Relaxed point defects in LaP7 (P21/c)

Each is one defect in a periodic cell, named by the atoms that it adds and removes. Nearby atoms may have rearranged, and its site needn't be the most stable one. Unless it was free, the lattice is the bulk crystal's, which may come from another functional.

Cr in place of one P atom (CrLa8P55, charge +1, atomic moments summing to 2 μB), loosely relaxed in r2SCAN:
64
Lattice="-6.5839 0 7.9767 -7.5111 0 -7.9753 0 -11.7608 0" pbc="T T T"
P -6.791 -1.201 -6.519
La -8.066 -9.962 -6.363
P -6.565 -7.229 -6.103
P -7.141 -3.303 -5.978
P -8.077 -6.336 -4.735
P -5.506 -9.875 -4.551
P -5.818 -3.741 -4.238
P -4.875 -0.128 -4.083
P -8.877 -8.186 -3.823
P -8.721 -11.513 -3.748
P -8.893 -1.914 -3.588
P -6.643 -5.537 -3.288
Cr -10.446 -10.466 -2.613
P -3.106 -4.688 -2.553
P -10.088 -4.571 -2.555
La -4.418 -7.696 -2.301
La -11.538 -7.319 -2.252
P -7.529 -8.611 -2.136
P -2.808 -10.421 -2.047
P -3.41 -2.568 -1.981
P -10.336 -2.457 -1.992
P -8.038 -4.577 -1.876
P -8.162 -10.722 -1.762
La -6.428 -1.826 -1.683
P -11.344 -11.498 -0.725
P -4.228 -11.355 -0.639
P -8.806 -7.886 -0.462
P -1.811 -7.767 -0.421
P -9.069 -2.228 -0.181
P -2.09 -2.215 -0.21
P -8.13 -5.857 -0.108
P -1.159 -5.739 -0.079
P -11.872 -9.517 -0.01
P -13.087 -5.98 0.092
P -5.954 -6.023 0.081
P -5.043 -9.572 0.337
P -12.37 -3.974 0.393
P -5.306 -3.982 0.425
P -9.868 -0.409 0.736
P -2.79 -0.398 0.79
P -6.247 -1.124 1.542
La -7.673 -10.011 1.848
P -10.673 -9.157 1.89
P -6.077 -7.225 1.902
P -3.644 -9.171 2.025
P -6.654 -3.239 2.024
P -11.316 -1.383 2.118
La -9.737 -4.129 2.244
La -2.692 -4.083 2.265
P -4.19 -1.245 2.276
P -11.076 -7.063 2.488
P -4.03 -7.051 2.587
P -7.555 -6.29 3.253
P -4.88 -9.797 3.779
P -5.356 -3.639 3.792
P -9.292 -11.612 4.109
P -4.417 -0.104 4.145
P -8.314 -8.098 4.198
P -8.622 -1.879 4.409
P -6.179 -5.416 4.708
P -6.998 -8.437 5.973
P -7.646 -4.524 6.094
La -6.005 -1.78 6.291
P -7.296 -10.557 6.49

Cr in place of one P atom (CrLa8P55, charge -1, atomic moments summing to 3.2 μB), loosely relaxed in r2SCAN:
64
Lattice="-6.5839 0 7.9767 -7.5111 0 -7.9753 0 -11.7608 0" pbc="T T T"
P -6.945 -0.815 -6.75
La -8.128 -9.886 -6.295
P -6.507 -7.175 -6.088
Cr -6.851 -2.971 -5.772
P -7.93 -6.226 -4.684
P -5.538 -9.842 -4.38
P -4.919 -0.125 -4.072
P -9.698 -11.628 -3.951
P -5.604 -3.793 -3.932
P -8.75 -8.059 -3.774
P -8.989 -1.901 -3.656
P -6.5 -5.579 -3.163
P -10.053 -4.725 -2.614
P -3.02 -4.702 -2.58
La -11.42 -7.654 -2.264
La -4.389 -7.683 -2.257
P -9.819 -10.449 -2.112
P -2.799 -10.439 -2.122
P -7.442 -8.478 -1.995
P -10.381 -2.614 -2.049
P -3.383 -2.602 -1.993
P -8.016 -4.587 -1.888
La -6.414 -1.819 -1.728
P -7.763 -10.598 -1.447
P -4.233 -11.375 -0.734
P -11.298 -11.345 -0.742
P -8.821 -7.8 -0.402
P -1.764 -7.752 -0.423
P -9.111 -2.23 -0.253
P -2.034 -2.254 -0.232
P -8.164 -5.773 -0.064
P -1.048 -5.742 -0.068
P -12.964 -5.969 0.072
P -5.992 -6.039 0.085
P -5.015 -9.58 0.238
P -12.028 -9.501 0.189
P -12.257 -3.967 0.373
P -5.309 -4.012 0.402
P -9.927 -0.456 0.722
P -2.81 -0.433 0.708
P -6.343 -1.198 1.454
La -7.693 -10.014 1.715
P -6.087 -7.238 1.906
P -10.747 -9.191 1.988
P -3.704 -9.208 1.999
P -6.674 -3.306 1.997
P -11.586 -1.24 2.034
P -4.271 -1.356 2.079
La -9.763 -4.138 2.261
La -2.721 -4.127 2.253
P -4.028 -7.093 2.548
P -11.038 -7.074 2.555
P -7.551 -6.294 3.27
P -5.064 -9.916 3.59
P -5.344 -3.693 3.763
P -4.363 -0.174 3.908
P -9.317 -11.647 4.036
P -8.312 -8.107 4.191
P -8.63 -1.901 4.371
P -6.118 -5.483 4.718
P -6.988 -8.467 5.96
P -7.553 -4.534 6.106
La -5.953 -1.812 6.304
P -7.311 -10.58 6.479

Cr in place of one P atom (CrLa8P55, atomic moments summing to 2.5 μB), loosely relaxed in r2SCAN:
64
Lattice="-6.5839 0 7.9767 -7.5111 0 -7.9753 0 -11.7608 0" pbc="T T T"
P -6.783 -1.177 -6.615
La -8.056 -9.968 -6.307
P -6.577 -7.182 -6.04
P -7.137 -3.272 -6.004
P -8.104 -6.317 -4.692
P -5.502 -9.841 -4.421
P -5.831 -3.719 -4.246
P -4.872 -0.121 -4.104
P -8.472 -11.652 -3.799
P -8.891 -8.173 -3.757
P -8.859 -2.031 -3.562
P -6.663 -5.493 -3.256
Cr -10.281 -10.488 -2.898
P -3.079 -4.687 -2.568
P -10.131 -4.607 -2.492
La -4.421 -7.691 -2.258
P -2.821 -10.422 -2.059
P -7.486 -8.641 -2.133
La -11.526 -7.473 -2.145
P -3.388 -2.569 -1.996
P -10.374 -2.466 -2.004
P -8.114 -10.765 -1.785
P -8.076 -4.578 -1.826
La -6.43 -1.835 -1.702
P -11.347 -11.155 -0.85
P -4.241 -11.373 -0.665
P -8.788 -7.967 -0.444
P -1.808 -7.761 -0.397
P -2.066 -2.215 -0.231
P -9.116 -2.117 -0.214
P -8.146 -5.919 -0.097
P -1.15 -5.731 -0.075
P -5.965 -6.065 0.103
P -13.08 -5.975 0.12
P -12.061 -9.392 0.222
P -5.066 -9.599 0.323
P -12.36 -3.963 0.384
P -5.304 -4.027 0.42
P -9.935 -0.256 0.613
P -2.804 -0.411 0.769
P -6.283 -1.168 1.494
La -7.707 -10.018 1.844
P -6.082 -7.256 1.93
P -3.672 -9.206 2.018
P -10.731 -9.102 1.981
P -6.658 -3.277 2.008
P -11.312 -1.287 2.021
La -9.74 -4.083 2.233
P -4.219 -1.279 2.213
La -2.689 -4.088 2.268
P -4.034 -7.094 2.608
P -11.104 -7.004 2.601
P -7.552 -6.292 3.273
P -4.889 -9.866 3.764
P -5.355 -3.66 3.785
P -9.292 -11.613 4.089
P -4.354 -0.179 4.08
P -8.321 -8.101 4.213
P -8.606 -1.873 4.391
P -6.147 -5.448 4.721
P -7.012 -8.454 5.996
P -7.617 -4.523 6.089
La -5.97 -1.725 6.254
P -7.32 -10.569 6.513

Cr in place of one P atom (CrLa8P55, charge +2, atomic moments summing to 2.6 μB), loosely relaxed in r2SCAN:
64
Lattice="-6.5839 0 7.9767 -7.5111 0 -7.9753 0 -11.7608 0" pbc="T T T"
P -6.84 -1.04 -6.49
La -8.051 -9.953 -6.305
P -6.442 -7.204 -6.164
P -7.682 -2.744 -5.332
P -8.028 -6.352 -4.875
P -5.478 -9.834 -4.366
P -6.041 -3.593 -4.05
P -9.62 -11.717 -3.98
P -4.836 -0.096 -4
P -8.713 -8.175 -3.879
P -8.822 -1.954 -3.559
P -6.862 -5.419 -3.271
Cr -10.45 -3.695 -3.02
P -2.99 -4.683 -2.489
La -11.326 -7.805 -2.355
La -4.364 -7.657 -2.266
P -8.774 -5.046 -2.196
P -9.746 -10.568 -2.125
P -2.732 -10.404 -2.11
P -7.431 -8.475 -2.04
P -3.323 -2.546 -2.044
La -6.363 -1.659 -1.644
P -7.694 -10.585 -1.467
P -10.862 -3.134 -0.837
P -11.209 -11.417 -0.702
P -4.18 -11.345 -0.747
P -1.642 -7.751 -0.462
P -8.838 -7.892 -0.419
P -2.008 -2.192 -0.299
P -8.378 -5.778 -0.152
P -0.878 -5.757 -0.207
P -6.161 -5.985 -0.088
P -12.802 -6.028 -0.022
P -9.053 -2.275 0.046
P -11.968 -9.579 0.203
P -4.999 -9.566 0.204
P -5.428 -3.991 0.275
P -12.225 -3.998 0.583
P -2.763 -0.397 0.697
P -9.87 -0.437 0.861
P -6.282 -1.198 1.487
La -7.653 -10 1.719
P -6.125 -7.224 1.744
La -2.747 -4.297 1.773
P -3.651 -9.206 1.922
P -10.682 -9.189 2.011
P -6.557 -3.31 2.033
P -4.193 -1.381 2.043
P -11.386 -1.348 2.196
P -4.055 -7.087 2.383
La -9.738 -4.135 2.392
P -11.016 -7.073 2.579
P -7.494 -6.304 3.218
P -4.973 -9.942 3.548
P -5.14 -3.742 3.795
P -4.286 -0.213 3.882
P -9.242 -11.601 4.051
P -8.249 -8.1 4.182
P -8.535 -1.857 4.351
P -6.017 -5.533 4.65
P -6.89 -8.492 5.921
P -7.462 -4.522 5.99
La -5.946 -1.721 6.3
P -7.248 -10.586 6.482
